Relaxed structures: Pm-3m TaIr3(110) on Fm-3m CoSi2(110)

1 cell of TaIr3(110) on 1 of CoSi2(110), with [001] along [1-10]; the film is strained by −3.4% and −3.4% in the plane and +2.1% along its normal. The learned potential PET-MAD placed the film on the substrate, for up to three pairs of terminations. DFT then relaxed up to 6 Å on each side of the interface, with the rest of the substrate held and the rest of the film rigid, and the same atoms of each slab alone.

The interface (7 Co, 15 Ir, 14 Si and 5 Ta atoms), relaxed in r2SCAN+rVV10:
41
Lattice="3.7533 0 0 0 5.3079 0 0 0 40.32" pbc="T T F"
Co 3.749 0.003 7.352
Si 1.874 1.279 7.421
Si 1.873 4.032 7.416
Si 0 1.322 9.195
Co 1.876 2.656 9.222
Si 0 3.993 9.195
Co 3.751 0.001 11.063
Si 1.876 1.327 11.096
Si 1.876 3.986 11.097
Si 0 1.327 12.947
Co 1.877 2.654 12.947
Si 0 3.981 12.947
Si 1.876 1.29 14.788
Si 1.876 3.976 14.819
Co 0 5.295 14.832
Si 3.752 1.25 16.73
Co 1.876 2.606 16.657
Si 3.752 3.957 16.689
Si 1.876 1.346 18.485
Si 1.875 3.942 18.47
Co 3.752 5.205 18.646
Ir 1.875 0.108 20.508
Ir 1.874 2.736 20.484
Ta 3.751 4.064 21.823
Ir 3.751 1.418 21.916
Ir 1.874 0.08 23.28
Ir 1.874 2.741 23.329
Ta 3.751 1.412 24.644
Ir 3.751 4.072 24.692
Ir 1.875 0.09 26.097
Ir 1.874 2.745 26.089
Ir 3.751 1.418 27.496
Ta 3.751 4.071 27.496
Ir 1.874 0.087 28.894
Ir 1.874 2.748 28.898
Ta 3.751 1.418 30.312
Ir 3.75 4.072 30.323
Ir 1.874 0.078 31.743
Ir 1.874 2.756 31.745
Ir 3.751 1.415 33.008
Ta 3.753 4.074 32.999

The strained slab of Pm-3m TaIr3(110) alone (15 Ir and 5 Ta atoms), relaxed in r2SCAN+rVV10:
20
Lattice="3.7533 0 0 0 5.3079 0 0 0 25.6" pbc="T T F"
Ir 1.872 2.666 6.566
Ir 1.872 5.287 6.566
Ta 3.748 3.976 7.833
Ir 3.748 1.322 7.898
Ir 1.872 2.646 9.315
Ir 1.872 5.306 9.316
Ta 3.748 1.321 10.673
Ir 3.748 3.976 10.695
Ir 1.871 2.648 12.081
Ir 1.872 5.302 12.089
Ir 3.748 1.322 13.489
Ta 3.749 3.974 13.489
Ir 1.872 2.651 14.89
Ir 1.871 5.299 14.887
Ta 3.748 1.322 16.304
Ir 3.748 3.975 16.316
Ir 1.871 2.66 17.737
Ir 1.872 5.29 17.736
Ir 3.748 1.319 19
Ta 3.75 3.978 18.991

The interface (7 Co, 15 Ir, 14 Si and 5 Ta atoms), relaxed in r2SCAN+rVV10:
41
Lattice="3.7533 0 0 0 5.3079 0 0 0 40.32" pbc="T T F"
Co 3.749 0.003 7.264
Si 1.874 1.279 7.333
Si 1.873 4.032 7.327
Si 0 1.322 9.107
Co 1.876 2.656 9.133
Si 0 3.993 9.107
Co 3.751 0.001 10.974
Si 1.876 1.327 11.007
Si 1.876 3.986 11.008
Si 0 1.327 12.858
Co 1.877 2.654 12.858
Si 0 3.981 12.858
Co 0 0.014 14.711
Si 1.877 3.963 14.744
Si 1.877 1.345 14.76
Si 0 3.906 16.437
Si 0 1.204 16.653
Co 1.876 2.661 16.775
Si 1.876 0.971 18.382
Co 0 4.962 18.391
Si 1.876 3.328 19.158
Ta 3.753 1.056 20.624
Ir 3.753 3.675 20.586
Ir 1.876 5.063 22.015
Ir 1.876 2.399 22.069
Ta 3.753 3.721 23.431
Ir 3.753 1.06 23.453
Ir 1.876 2.389 24.847
Ir 1.876 5.05 24.86
Ta 0 1.059 26.256
Ir 3.752 3.715 26.256
Ir 1.876 2.387 27.655
Ir 1.876 5.04 27.663
Ir 3.753 1.061 29.049
Ta 3.752 3.714 29.073
Ir 1.877 2.385 30.44
Ir 1.876 5.043 30.438
Ir 0.002 3.716 31.805
Ta 3.753 1.061 31.917
Ir 1.876 2.384 33.144
Ir 1.879 5.048 33.145

The strained slab of Pm-3m TaIr3(110) alone (15 Ir and 5 Ta atoms), relaxed in r2SCAN+rVV10:
20
Lattice="3.7533 0 0 0 5.3079 0 0 0 25.6" pbc="T T F"
Ir 3.752 3.758 6.55
Ta 3.752 1.104 6.625
Ir 1.875 2.431 7.791
Ir 1.875 5.085 7.792
Ir 3.752 1.104 9.255
Ta 3.752 3.758 9.315
Ir 1.875 2.425 10.699
Ir 1.875 5.09 10.698
Ta 3.752 1.102 12.111
Ir 3.752 3.758 12.111
Ir 1.875 2.43 13.511
Ir 1.875 5.084 13.519
Ir 3.752 1.105 14.905
Ta 3.752 3.758 14.928
Ir 1.877 2.428 16.295
Ir 1.875 5.087 16.293
Ir 0.002 3.76 17.661
Ta 3.752 1.105 17.773
Ir 1.876 2.428 18.999
Ir 1.878 5.092 19.001
